Relaxed structures: LaTi on amorphous HfO2

The learned potential PET-MAD made the oxide and the electrode by melting and quenching. DFT then relaxed the atoms toward forces of 0.1 eV/Å.

A periodic stack of oxide and electrode (Hf42La22O84Ti22), relaxed in r2SCAN:
170
Lattice="10.5 0 0 0 10.5 0 0 0 25.6888" pbc="T T T"
Hf 8.738 0.866 0.009
Hf 0.029 3.866 0.077
Hf 5.288 0.652 0.207
O 0.017 10.179 0.175
Hf 3.958 6.206 0.265
O 7.111 10.041 0.487
Hf 7.064 7.28 0.59
O 1.308 2.542 1.106
O 9.057 2.718 1.124
O 0.317 7.967 1.218
O 5.642 6.065 1.502
O 4.702 9.898 1.581
O 3.402 4.735 1.674
O 0.564 5.051 1.699
O 3.335 7.363 1.834
O 2.037 10.386 1.813
O 8.594 6.696 1.933
O 8.856 0.344 1.989
O 6.03 1.633 1.978
Hf 0.189 9.762 2.294
O 6.672 8.224 2.428
Hf 1.978 3.727 2.639
Hf 6.798 10.195 2.615
Hf 0.051 6.696 2.737
Hf 3.348 9.16 2.989
Hf 9.071 2.115 3.148
Hf 4.427 5.946 3.178
O 1.344 8.229 3.55
O 9.317 8.703 3.478
Hf 4.875 2.122 3.585
O 2.902 2.177 3.588
O 5.181 4.082 3.75
O 0.228 3.248 3.765
Hf 7.819 7.286 3.837
O 5.176 0.036 3.978
O 10.438 0.651 3.966
O 2.532 5.249 4.087
O 7.767 0.738 4.183
O 4.266 7.742 4.229
O 8.069 3.442 4.283
O 9.44 6.008 4.302
O 6.267 6.195 4.615
O 2.523 10.131 4.72
O 7.269 8.836 5.06
Hf 9.217 9.895 5.309
Hf 1.55 1.395 5.386
Hf 9.779 4.195 5.38
O 5.678 2.232 5.469
Hf 6.444 4.235 5.521
Hf 6.197 0.193 5.829
O 10.096 8.142 5.949
Hf 1.625 8.658 5.88
O 2.483 3.095 6.118
Hf 2.623 5.124 6.14
Hf 5.079 7.316 6.138
O 10.256 2.474 6.333
O 4.722 5.134 6.449
O 0.467 10.405 6.375
O 0.624 5.24 6.501
O 2.897 7.166 6.475
O 8.206 4.576 6.634
O 8.021 0.195 6.791
O 5.193 9.208 6.758
La 9.407 6.672 7.597
La 4.289 2.525 7.708
La 8.232 2.367 7.959
Ti 4.043 9.944 8.238
Ti 1.227 10.408 8.257
La 1.151 2.944 8.466
La 7.147 9.178 8.802
La 5.846 5.554 8.964
La 2.357 7.599 9.293
Ti 2.655 0.169 10.536
La 5.391 1.419 10.731
Ti 4.898 8.724 10.796
La 10.012 8.678 10.812
La 9.896 1.47 11.198
La 2.787 4.305 11.184
La 9.704 5.105 11.324
Ti 7.22 7.491 11.925
La 6.122 4.682 12.119
Ti 7.138 9.82 12.387
Ti 3.741 7.045 12.734
Ti 2.089 1.681 13.002
Ti 1.742 9.208 12.977
Ti 4.36 10.176 13.055
Ti 0.996 6.769 13.558
La 7.331 1.876 13.739
Ti 9.396 8.62 13.663
Ti 4.168 2.518 14.037
Ti 10.403 0.513 14.062
La 10.041 3.728 14.138
Ti 2.423 4.85 14.262
Ti 5.712 8.227 14.431
La 8.086 6.153 14.827
Ti 4.779 5.603 14.988
Ti 2.862 0.04 15.106
Ti 3.081 7.754 15.198
Ti 5.333 0.347 15.733
Ti 0.716 9.037 15.693
La 8.204 10.013 16.363
La 6.07 3.209 16.565
La 1.698 2.092 16.671
La 0.588 6.285 17.001
Ti 2.964 4.549 17.205
La 5.986 6.806 17.545
La 3.465 9.413 18.358
O 8.259 0.307 18.834
O 0.265 2.057 18.933
O 6.146 2.829 19.023
Hf 6.334 0.754 19.088
O 2.799 5.005 19.328
O 0.051 5.678 19.305
Hf 10.143 0.242 19.442
Hf 4.049 3.055 19.367
O 7.433 7.251 19.419
O 5.634 9.467 19.508
Hf 1.028 3.841 19.566
O 4.654 7.134 19.594
O 3.864 0.994 19.723
O 1.585 9.894 19.954
O 8.2 4.526 20.328
Hf 8.953 6.299 20.311
O 2.462 2.826 20.693
O 5.034 4.428 20.745
Hf 6.145 8.039 20.788
Hf 3.72 5.94 20.904
O 9.675 8.939 20.861
O 6.221 1.429 21.05
Hf 6.75 3.47 21.103
Hf 2.41 0.901 21.269
O 0.301 0.975 21.46
Hf 1.117 8.586 21.476
O 1.943 6.802 21.564
O 0.434 3.92 21.778
O 7.701 7.147 21.998
O 6.931 9.587 21.968
O 9.985 6.379 22.148
O 4.716 7.452 22.193
O 2.823 9.511 22.186
O 8.144 2.336 22.312
O 3.103 4.779 22.576
Hf 10.054 2.399 22.739
Hf 8.682 8.877 22.745
Hf 6.666 0.883 22.912
O 7.033 4.72 22.863
Hf 1.173 5.41 23.006
O 5.356 2.668 23.131
O 2.321 1.592 23.262
O 0.238 8.841 23.288
Hf 8.547 5.957 23.614
O 8.499 0.151 23.727
Hf 4.017 8.626 23.726
Hf 3.457 3.205 23.776
O 9.435 4.083 24.018
O 5.186 10.31 23.992
Hf 6.49 3.861 24.541
O 2.655 7.061 24.49
O 8.284 7.812 24.512
O 1.699 4.063 24.572
O 0.113 6.264 24.635
O 10.472 1.87 24.677
O 2.508 9.571 24.913
O 6.943 1.887 24.992
O 4.675 4.494 24.95
O 5.249 7.612 25.119
Hf 0.937 8.164 25.051
O 7.473 5.443 25.355
Hf 1.773 0.914 25.506
O 3.665 1.804 25.518

A periodic stack of oxide and electrode (Hf42La22O84Ti22), relaxed in r2SCAN:
170
Lattice="10.5 0 0 0 10.5 0 0 0 25.4787" pbc="T T T"
O 0.449 0.818 0.087
Hf 5.13 2.965 0.247
O 6.327 8.815 0.249
Hf 7.182 0.157 0.305
O 4.409 1.018 0.253
O 9.036 7.959 0.316
O 6.984 2.087 0.773
Hf 2.325 7.276 0.808
O 0.818 5.691 0.889
O 3.591 8.951 0.858
O 8.713 10.432 1.603
O 2.144 0.633 1.84
O 6.045 4.195 1.833
O 6.703 6.86 1.799
O 3.971 2.876 1.908
O 9.633 3.313 1.852
O 3.906 6.544 1.908
Hf 5.188 8.289 1.994
Hf 0.017 1.253 2.054
Hf 9.668 8.434 2.178
O 5.969 10.282 2.246
O 1.205 7.976 2.317
Hf 4.029 0.784 2.403
O 9.288 6.449 2.643
Hf 7.595 3.11 2.664
Hf 0.078 4.909 2.661
Hf 4.292 4.699 2.814
O 2.135 4.681 3.044
O 0.092 10.07 3.155
O 8.193 8.602 3.543
O 3.696 9.479 3.538
O 8.843 1.599 3.594
Hf 7.385 6.575 3.739
Hf 7.519 0.04 3.79
O 6.32 1.956 3.789
O 0.788 2.246 3.767
O 5.748 7.942 3.938
O 8.179 4.551 3.96
Hf 1.714 9.092 4.054
O 5.632 5.449 4.17
O 4.072 3.532 4.54
O 0.247 7.726 4.718
Hf 2.031 3.506 4.798
O 0.306 4.908 4.864
O 6.101 10.301 5.206
Hf 4.925 1.544 5.341
Hf 10.217 1.366 5.388
Hf 4.714 8.653 5.523
O 1.004 10.265 5.544
O 8.723 10.364 5.527
O 8.207 6.858 5.589
O 2.708 8.054 5.611
Hf 8.885 4.758 6.04
Hf 4.953 4.876 6.018
Hf 1.274 6.462 6.039
O 2.748 5.044 6.135
Hf 9.39 8.52 6.084
O 1.471 2.353 6.35
O 9.247 2.825 6.384
O 4.045 0.024 6.46
O 4.968 6.868 6.508
O 6.89 4.646 6.637
O 4.673 2.919 6.884
O 0.512 8.098 7.297
La 2.056 9.958 7.618
La 6.59 10.427 7.796
La 6.996 6.875 8.072
La 2.709 3.371 8.22
La 6.409 3.482 8.802
La 9.551 2.613 8.941
La 3.786 6.613 8.902
La 10.291 6.521 9.03
La 9.399 9.551 9.737
Ti 5.607 8.305 10.516
Ti 8.431 5.438 11.053
La 1.494 4.422 11.195
La 1.753 1.219 11.436
La 2.28 8.476 11.375
La 5.69 0.333 11.585
Ti 5.698 5.742 11.603
Ti 4.242 3.413 11.824
Ti 9.06 1.322 11.869
Ti 7.096 3.377 12.121
Ti 7.816 8.194 12.194
Ti 10.338 6.819 12.653
Ti 9.642 3.788 13.132
Ti 3.28 5.925 13.122
Ti 10.008 9.594 13.173
Ti 5.182 7.984 13.279
Ti 7.783 5.849 13.631
Ti 2.355 3.398 13.895
Ti 5.374 4.289 14.007
La 7.696 1.03 14.435
Ti 0.345 1.52 14.363
La 1.886 8.379 14.684
La 3.85 1.079 14.786
Ti 0.617 5.194 14.905
Ti 7.042 8.572 14.881
Ti 9.435 7.578 15.01
Ti 5.738 6.357 15.501
Ti 3.117 5.264 15.772
La 8.365 3.559 16.278
Ti 1.591 2.995 16.62
La 10.239 0.074 17.15
La 4.124 8.378 17.329
La 4.968 3.565 17.359
La 0.755 5.751 17.842
La 7.973 7.921 18.026
O 8.973 1.791 18.402
O 1.273 2.628 18.571
O 6.312 9.594 18.749
Hf 7.106 1.141 18.869
O 4.885 1.804 19.035
Hf 2.773 1.25 19.213
Hf 7.707 4.613 19.438
O 3.425 9.907 19.364
O 4.529 7.539 19.545
O 0.815 0.386 19.678
O 5.222 4.464 19.67
O 7.115 6.47 19.792
O 9.774 4.363 19.869
Hf 10.248 2.254 19.973
O 1.875 5.63 19.97
O 7.246 2.78 20.221
Hf 3.819 5.876 20.328
O 9.445 7.457 20.302
Hf 5.109 9.396 20.261
Hf 10.244 9.411 20.788
Hf 5.172 2.787 20.884
O 6.1 0.622 20.968
O 9.108 0.831 21.105
O 3.243 2.004 21.068
Hf 0.22 6.01 21.165
O 1.253 7.98 21.204
Hf 7.646 7.155 21.619
O 0.655 2.366 21.817
O 3.904 4.275 21.855
O 5.921 8.412 21.855
O 8.796 5.454 22.023
O 8.604 9.015 22.024
O 3.634 6.856 22.186
Hf 7.522 1.007 22.433
O 6.256 5.593 22.354
O 1.268 4.938 22.54
O 6.245 2.689 22.681
Hf 2.333 3.092 22.717
O 0.42 9.89 22.831
Hf 2.066 7.97 23.058
O 8.731 2.533 23.219
Hf 7.626 4.238 23.223
O 0.059 7.059 23.282
Hf 4.503 5.441 23.529
Hf 10.491 1.434 23.643
O 3.516 9.336 23.591
O 2.207 1.328 23.742
O 7.617 7.665 23.731
O 6.309 0.087 23.83
Hf 5.434 8.772 23.779
Hf 9.486 8.735 23.924
O 8.741 0.178 24.236
O 0.668 3.307 24.332
O 3.741 3.732 24.39
Hf 0.356 5.237 24.44
O 2.474 6.364 24.44
O 6.242 4.614 24.735
O 8.772 5.226 24.731
O 5.242 6.936 24.679
O 1.342 8.717 25.008
Hf 2.461 0.035 25.258
Hf 7.258 6.57 25.381

A periodic stack of oxide and electrode (Hf42La22O84Ti22), relaxed in r2SCAN:
170
Lattice="10.5 0 0 0 10.5 0 0 0 25.3955" pbc="T T T"
O 1.156 0.825 0.229
Hf 1.185 4.531 0.236
Hf 3.126 0.182 0.264
O 7.446 0.311 0.256
O 9.669 9.449 0.298
O 8.06 2.786 0.365
Hf 0.092 7.626 0.543
O 9.84 5.685 0.722
Hf 6.339 9.231 0.753
O 7.219 5.334 0.898
Hf 9.717 1.205 0.971
O 1.848 6.322 1.131
O 5.294 3.001 1.24
O 0.001 3.135 1.15
O 2.978 8.812 1.238
O 4.612 6.324 1.319
O 7.774 7.777 1.331
O 2.805 3.925 1.395
O 4.979 0.213 1.51
Hf 6.666 1.626 1.663
Hf 8.729 4.184 1.799
Hf 3.7 2.278 2.537
Hf 6.413 6.456 2.456
O 5.63 8.395 2.523
O 2.675 0.438 2.608
O 10.117 0.18 2.746
O 8.393 2.23 2.654
Hf 3.254 5.569 2.669
O 0.041 7.91 2.666
O 7.46 10.374 2.777
Hf 3.951 9.304 3.039
Hf 8.721 8.82 3.059
O 7.268 4.716 3.36
O 5.541 1.867 3.584
O 4.097 4.003 3.578
O 9.804 4.552 3.575
O 3.107 7.551 3.717
O 1.984 2.473 3.882
Hf 1.089 0.636 3.954
O 5.14 6.085 4.03
O 7.775 7.257 3.955
O 1.745 5.494 4.136
Hf 8.37 1.054 4.409
Hf 1.096 7.525 4.466
Hf 0.744 3.739 4.874
Hf 5.743 3.971 4.853
Hf 8.579 5.554 4.903
O 1.541 9.497 4.927
O 8.902 9.609 4.895
O 4.389 10.044 4.867
O 10.234 1.814 4.999
O 7.272 2.531 5.305
O 10.016 6.925 5.521
Hf 4.008 6.637 5.597
Hf 5.48 1.124 5.674
O 7.056 5.097 6.112
O 9.722 4.397 6.225
O 2.186 7.234 6.267
O 4.398 4.865 6.355
O 1.803 3.88 6.59
La 7.287 8.934 6.577
O 5.113 7.735 6.728
O 3.855 1.18 7.033
La 3.191 9.449 7.035
Hf 3.593 3.157 7.203
La 8.104 3.088 7.498
La 0.528 5.96 7.589
La 5.696 5.601 8.513
La 5.11 1.031 9.476
La 1.347 3.737 9.926
La 0.934 0.62 10.02
La 8.21 0.664 10.389
La 1.244 8.069 10.374
Ti 8.299 4.369 10.746
La 8.352 7.734 10.699
La 4.883 8.587 10.651
Ti 4.596 3.499 11.153
Ti 3.251 5.785 11.569
Ti 0.222 5.411 11.972
Ti 6.158 5.708 11.981
Ti 3.194 0.541 12.164
Ti 9.847 2.696 12.446
Ti 6.897 2.894 12.565
Ti 2.236 3.365 12.709
Ti 9.986 10.167 12.734
Ti 6.065 0.22 12.924
Ti 1.843 8.642 13.165
Ti 8.476 4.963 13.476
Ti 4.33 7.49 13.455
Ti 4.644 4.654 13.636
Ti 9.952 7.393 13.645
Ti 4.364 2.046 13.936
Ti 1.816 5.914 14.069
Ti 1.485 0.976 14.231
La 7.434 8.412 14.275
Ti 8.656 1.098 14.539
Ti 3.726 9.917 14.582
Ti 0.183 9.496 15.259
La 10.404 3.46 15.63
La 6.721 3.239 16.137
La 3.242 3.953 16.391
La 5.871 6.6 16.531
La 5.621 10.412 16.635
La 2.493 7.543 16.834
La 9.399 6.596 17.273
La 2.122 0.8 17.721
La 8.946 10.346 18.061
O 4.587 7.729 18.393
O 6.889 3.017 18.616
O 7.207 6.24 18.725
O 9.592 4.693 18.946
O 4.279 0.701 18.965
O 0.828 2.647 19.143
Hf 4.923 2.784 19.154
O 3.237 4.015 19.197
Hf 1.159 4.715 19.186
O 9.303 8.23 19.268
O 6.6 9.657 19.421
O 2.236 6.591 19.502
O 0.562 10.404 19.522
Hf 4.182 6.014 19.62
Hf 0.94 8.357 19.587
Hf 4.327 9.272 19.714
Hf 7.76 4.508 19.77
Hf 7.488 7.784 20.074
O 8.664 1.079 20.188
O 5.635 4.588 20.21
Hf 0.137 1.573 20.599
O 5.405 7.535 20.813
O 2.629 9.093 20.843
O 5.421 1.854 21.012
Hf 6.958 0.449 21.064
O 8.345 6.191 21.126
O 0.844 4.843 21.264
O 0.486 7.586 21.578
O 1.958 1.613 21.729
O 7.478 3.639 21.671
O 3.792 5.47 21.655
O 5 9.99 21.841
O 7.544 8.993 21.857
Hf 5.62 4.482 22.307
Hf 3.897 1.179 22.379
O 10.03 2.474 22.374
Hf 9.972 6.011 22.373
O 3.973 3.224 22.72
Hf 2.365 4.55 22.666
Hf 1.798 8.711 22.668
O 0.028 10.021 22.795
O 7.546 0.856 22.927
Hf 5.542 8.215 22.852
O 3.543 7.698 23.122
O 6.171 6.241 23.329
Hf 0.851 1.335 23.594
Hf 8.119 2.809 23.55
O 2.526 10.454 23.554
O 8.685 4.874 23.681
O 0.873 5.427 23.793
Hf 8.724 9.77 23.805
O 6.161 3.428 23.95
O 9.432 7.425 23.983
O 1.901 3.053 24.244
O 4.414 1.262 24.325
O 7.127 8.454 24.318
O 9.461 1.253 24.38
O 3.348 5.194 24.471
O 1.518 8.032 24.605
Hf 7.774 6.367 24.671
O 4.806 8.78 24.878
Hf 4.146 3.197 25.016
Hf 3.366 7.253 25.209

A periodic stack of oxide and electrode (Hf42La22O84Ti22), relaxed in r2SCAN:
170
Lattice="10.5 0 0 0 10.5 0 0 0 25.1808" pbc="T T T"
Hf 5.664 4.74 0.006
O 9.048 8.96 0.254
O 4.9 0.67 0.37
O 9.794 0.807 0.407
Hf 3.376 7.564 0.597
Hf 7.479 7.647 0.643
Hf 3.501 2.212 0.667
O 9.322 6.485 0.928
O 1.662 1.345 1.169
O 4.301 5.752 1.164
O 7.337 0.631 1.287
O 9.312 3.437 1.355
O 1.652 6.482 1.391
O 5.415 8.014 1.484
O 5.421 3.225 1.648
O 3.247 9.318 1.611
O 7.08 5.852 1.792
O 0.638 9.65 1.921
Hf 5.407 10.025 1.944
Hf 7.387 2.564 1.997
Hf 9.155 10.135 2.128
O 2.896 3.614 2.223
O 3.839 1.124 2.518
O 7.538 8.828 2.504
Hf 9.181 5.262 2.583
Hf 2.11 0.081 2.935
Hf 5.443 6.257 2.888
Hf 2.213 5.401 3.009
O 8.829 1.295 3.274
O 0.409 4.485 3.36
O 3.609 6.982 3.359
O 7.953 3.967 3.492
Hf 4.283 2.873 3.601
O 6.174 1.927 3.73
O 9.236 6.834 3.883
O 5.136 9.788 3.944
O 5.385 4.63 3.978
O 9.573 9.41 4.045
O 1.024 1.25 4.231
Hf 7.769 8.254 4.514
O 1.469 6.552 4.607
O 6.005 7.301 4.586
O 2.175 9.2 4.603
O 2.795 4.183 4.819
Hf 4.068 8.334 4.943
Hf 0.878 3.147 5.016
O 3.721 1.49 5.09
Hf 6.773 3.615 5.147
Hf 0.27 8.054 5.141
Hf 9.194 0.715 5.202
Hf 5.658 0.777 5.628
O 7.483 9.954 5.555
O 7.559 1.896 5.922
O 8.8 7.64 6.22
O 10.186 2.119 6.307
O 0.355 4.621 6.349
O 10.421 9.855 6.348
Hf 2.184 5.773 6.437
O 3.844 6.909 6.382
Ti 3.855 3.117 6.471
O 7.752 4.818 6.451
O 4.46 9.647 6.489
La 2.112 0.388 6.554
O 0.744 7.218 6.998
Hf 9.421 5.839 7.077
La 5.66 5.78 7.549
La 8.996 9.132 8.145
La 7.971 2.699 8.175
La 1.333 3.296 8.429
Ti 4.643 2.219 8.716
La 4.797 9.588 8.877
La 0.901 6.677 9.807
La 8.512 5.886 10.268
La 4.492 4.519 10.479
La 1.307 0.995 10.833
La 6.802 1.563 10.804
Ti 4.041 1.376 11.411
La 9.069 9.495 11.513
La 6.085 7.738 11.735
La 9.066 3.432 12.061
La 2.678 8.249 12.177
Ti 9.852 6.772 13.216
La 1.947 3.656 13.348
Ti 4.272 5.38 13.264
Ti 5.323 10.185 13.317
Ti 7.713 0.791 13.785
Ti 10.271 1.315 13.995
Ti 5.272 2.437 14.054
Ti 0.062 8.989 14.169
La 2.801 0.215 14.378
La 7.089 5.337 14.408
Ti 7.722 8.622 14.542
Ti 1.857 6.601 14.693
Ti 4.845 7.528 14.688
Ti 10.131 4.638 14.907
Ti 7.792 2.614 15.688
Ti 6.241 0.18 15.798
Ti 4.032 4.757 15.829
Ti 10.062 7.123 16.216
Ti 8.936 10.418 16.18
La 0.671 2.08 16.715
La 2.516 8.596 16.942
Ti 1.353 5.044 17.03
Ti 9.043 4.449 17.319
La 3.918 1.978 17.555
Ti 6.323 4.15 17.629
La 6.691 7.73 17.776
O 0.265 8.318 17.832
O 9.669 0.483 17.903
Hf 3.907 5.657 18.634
Hf 7.973 1.783 18.682
O 4.018 7.8 18.745
O 5.937 2.176 18.992
O 7.95 3.849 18.958
O 1.777 5.586 19.036
O 5.907 5.534 19.141
Hf 10.435 6.693 19.162
Hf 10.373 9.705 19.341
O 3.629 3.741 19.591
O 6.239 9.267 19.567
O 8.95 8.188 19.701
O 3.782 0.519 19.856
O 8.691 0.185 20.132
Hf 1.625 3.808 20.108
Hf 4.338 9.092 20.312
O 9.398 5.544 20.427
O 1.054 8.003 20.419
Hf 4.701 2.315 20.629
Hf 7.343 4.995 20.551
O 0.784 0.5 20.696
Hf 7.624 8.998 21.005
O 7.974 2.28 21.198
O 0.117 3.176 21.448
O 7.015 6.975 21.37
O 3.919 7.133 21.413
O 5.89 3.708 21.496
Hf 9.636 1.289 21.732
O 2.751 2.815 21.705
O 1.709 5.274 21.695
O 2.835 9.355 21.879
O 5.712 9.132 22.034
Hf 2.335 0.766 22.126
Hf 1.99 7.466 22.14
O 4.463 1.073 22.227
Hf 10.049 5.01 22.299
O 8.095 4.693 22.506
O 8.681 9.967 22.551
Hf 5.494 7.136 22.812
O 0.021 6.941 22.896
Hf 7.151 2.908 22.996
O 0.618 0.769 23.306
Hf 2.95 4.333 23.289
O 4.739 5.356 23.35
O 6.609 1.046 23.538
O 9.031 2.158 23.606
Hf 4.949 10.289 23.725
O 2.364 6.134 24.046
O 2.912 0.413 24.142
O 4.261 8.24 24.09
O 10.404 4.684 24.279
Hf 8.163 0.08 24.406
O 4.431 3.262 24.357
O 6.669 6.471 24.413
O 1.945 3.191 24.628
O 1.545 8.389 24.617
O 6.644 9.216 24.659
Hf 0.424 6.634 24.902
O 7.168 3.453 25.011
Hf 10.44 2.756 25.078
Hf 1.161 10.298 25.084

A periodic stack of oxide and electrode (Hf42La22O84Ti22), relaxed in r2SCAN:
170
Lattice="10.5 0 0 0 10.5 0 0 0 25.6178" pbc="T T T"
Hf 5.895 3.9 0.044
Hf 2.108 4.709 0.012
Hf 7.511 0.902 0.398
Hf 1.06 1.172 0.382
O 7.689 5.064 0.623
Hf 10.228 8.381 0.566
O 9.37 1.9 0.867
O 8.662 9.764 1.175
O 6.166 2.296 1.273
O 0.92 9.811 1.317
O 10.148 4.313 1.438
O 1.282 7.221 1.442
O 6.05 10.259 1.474
O 6.701 7.361 1.575
O 3.555 9.638 1.724
O 2.247 4.727 2.015
O 5.518 4.661 1.969
O 9.29 7.209 1.995
O 1.104 1.976 2.331
Hf 7.164 5.645 2.674
Hf 0.324 5.816 2.686
Hf 7.865 8.679 2.666
O 3.927 1.749 2.802
Hf 9.726 2.857 2.799
Hf 2.035 8.702 2.758
Hf 5.654 2.935 3.159
Hf 4.87 10.379 3.207
O 7.798 2.398 3.272
Hf 2.474 3.141 3.409
O 8.927 4.993 3.516
O 0.694 4.125 3.95
O 6.526 9.463 3.935
O 1.124 7.166 3.977
O 3.765 8.818 4.055
O 1.214 9.829 4.133
O 7.248 7.024 4.224
O 9.102 8.868 4.321
O 4.108 3.829 4.399
O 6.549 4.479 4.426
O 5.827 1.333 4.494
O 9.842 1.852 4.734
Hf 7.723 1.95 5.31
O 1.883 2.386 5.323
Hf 0.79 0.616 5.517
Hf 8.123 5.631 5.549
Hf 0.063 7.845 5.6
Hf 7.44 8.859 5.685
Hf 3.888 8.061 5.942
Hf 0.159 3.701 6.012
O 8.641 3.683 6.045
Hf 5.154 4.395 6.102
O 10.374 5.771 6.121
O 7.819 0.22 6.347
O 4.194 6.145 6.421
O 1.941 7.785 6.46
O 6.32 2.713 6.631
O 8.623 7.466 6.57
O 5.628 8.844 6.556
O 0.082 9.635 6.686
La 5.126 0.7 7.242
Ti 2.534 2.355 7.28
O 3.956 3.634 7.682
Ti 1.92 9.357 7.781
La 2.31 5.749 8.004
La 7.779 3.47 8.529
La 9.368 0.025 8.638
La 9.541 6.295 8.686
Ti 0.527 2.874 8.918
La 4.471 8.9 9.457
Ti 2.445 0.9 9.621
Ti 4.161 2.976 9.638
Ti 1.341 8.264 10.215
Ti 6.381 0.874 10.596
La 5.583 5.642 10.86
Ti 9.187 2.192 11.125
Ti 1.805 2.907 11.509
La 7.998 8.488 11.461
Ti 6.432 2.903 11.735
La 9.371 5.247 11.7
Ti 3.962 1.428 11.912
La 2.179 5.874 11.86
La 0.976 10.343 12.079
La 4.701 8.74 12.707
Ti 4.498 3.787 13.414
Ti 10.282 2.998 13.669
La 8.556 0.554 13.798
Ti 6.66 6.104 13.765
Ti 5.515 1.406 14.044
Ti 7.337 3.515 14.107
Ti 2.39 2.168 14.191
La 0.405 7.844 14.47
Ti 1.528 4.683 14.96
Ti 9.029 5.123 14.985
La 3.81 6.21 15.202
La 3.591 10.058 15.591
La 7.067 8.474 15.718
Ti 0.904 0.282 15.872
Ti 6.498 5.146 16.364
La 7.729 1.901 16.828
La 4.109 2.803 16.907
La 0.507 2.773 16.971
La 9.331 6.167 17.437
Ti 9.542 9.913 17.356
O 6.769 6.818 17.553
La 2.442 6.373 18.3
Hf 1.727 0.016 18.715
O 2.19 1.986 18.882
O 8.582 8.356 18.886
O 7.086 1.72 19.338
O 8.844 4.139 19.301
O 4.544 7.406 19.43
Hf 6.634 7.548 19.365
O 10.267 10.163 19.382
Hf 6.874 3.846 19.49
O 0.137 6.444 19.515
O 4.784 2.9 19.634
O 6.266 9.62 19.587
O 3.711 10.412 19.585
O 1.83 8.516 19.659
Hf 8.164 10.467 19.885
Hf 5.325 0.962 20.242
Hf 0.038 4.528 20.201
Hf 10.248 8.282 20.226
O 2.492 4.848 20.309
O 6.734 5.775 20.422
Hf 2.88 2.854 20.557
Hf 3.674 8.667 20.601
O 0.789 2.779 20.988
O 8.21 8.832 21.325
O 9.022 1.047 21.521
O 7.251 3.495 21.537
O 1.601 0.065 21.81
O 6.574 0.59 21.813
O 4.039 1.583 21.772
O 0.466 5.489 22.081
O 5.026 8.916 22.131
O 4.571 5.823 22.169
O 2.733 7.663 22.178
O 0.086 8.187 22.181
Hf 2.511 5.488 22.283
Hf 0.199 1.45 22.372
Hf 6.476 5.202 22.47
O 2.712 3.528 22.704
Hf 6.967 9.288 22.846
Hf 7.585 2.055 22.94
O 6.707 7.215 23.007
Hf 1.561 9.187 23.286
O 9.52 2.726 23.431
Hf 9.953 6.624 23.448
O 5.69 3.41 23.462
Hf 4.474 7.38 23.593
O 8.278 5.339 23.717
Hf 3.993 2.249 23.757
O 7.85 0.209 24.107
O 0.459 0.257 24.205
O 2.889 6.012 24.267
O 3.29 8.919 24.381
O 0.725 7.879 24.542
O 5.444 0.991 24.567
O 5.556 5.778 24.673
O 8.753 7.896 24.682
O 0.207 5.396 24.828
O 5.808 8.592 24.806
O 7.553 2.776 24.916
O 2.926 0.992 25.145
O 1.042 3.039 25.199
Hf 9.392 3.83 25.195
Hf 7.137 6.879 25.241
O 3.837 3.6 25.372
Hf 4.459 10.056 25.587
